Relaxed structures: Mg(OH)2 on Bi2Se3

In the stack, the two sheets are strained by up to about 3% to share a cell.

The stack (Bi8H14Mg7O14Se12), relaxed in r2SCAN+rVV10:
55
Lattice="8.2571 0 0 -4.1285 7.1508 0 0 0 27.427" pbc="T T F"
Se 4.128 0 7
Se 8.256 0 7
Se 2.063 3.576 7
Se 6.192 3.576 7
Bi -0.001 2.384 8.56
Bi 4.127 2.384 8.56
Bi -2.066 5.959 8.56
Bi 2.063 5.959 8.56
Se 2.063 1.192 10.505
Se 6.192 1.192 10.505
Se -0.001 4.767 10.504
Se 4.128 4.767 10.505
Bi 0 0 12.447
Bi -2.063 3.577 12.446
Bi 2.059 3.578 12.445
Bi 0 7.148 12.443
Se 0 2.382 14.018
Se 4.123 2.382 13.993
Se -2.062 5.96 14.015
Se 2.062 5.963 14.017
H 6.796 0.512 16.435
H 1.489 1.532 16.434
H -0.87 3.577 16.44
H 2.078 4.597 16.438
H -3.23 5.617 16.441
H -0.282 6.638 16.434
H 4.439 2.555 16.451
O 6.802 0.517 17.395
O 1.495 1.525 17.394
O 4.438 2.555 17.411
O -0.87 3.579 17.4
O 2.074 4.592 17.399
O -3.232 5.612 17.402
O -0.276 6.644 17.395
Mg 0.326 0.156 18.431
Mg 3.265 1.191 18.428
Mg 6.202 2.226 18.431
Mg 0.902 3.218 18.43
Mg 3.834 4.25 18.429
Mg -1.444 5.282 18.439
Mg 1.5 6.315 18.426
O 5.029 0.854 19.468
O -0.28 1.867 19.465
O 2.667 2.889 19.468
O 5.615 3.921 19.468
O 0.317 4.938 19.465
O 3.259 5.958 19.466
O -2.044 6.982 19.467
H 5.027 0.85 20.427
H -0.281 1.872 20.425
H 2.668 2.894 20.427
H 5.616 3.916 20.428
H 0.31 4.938 20.426
H 3.257 5.959 20.426
H -2.05 6.981 20.427
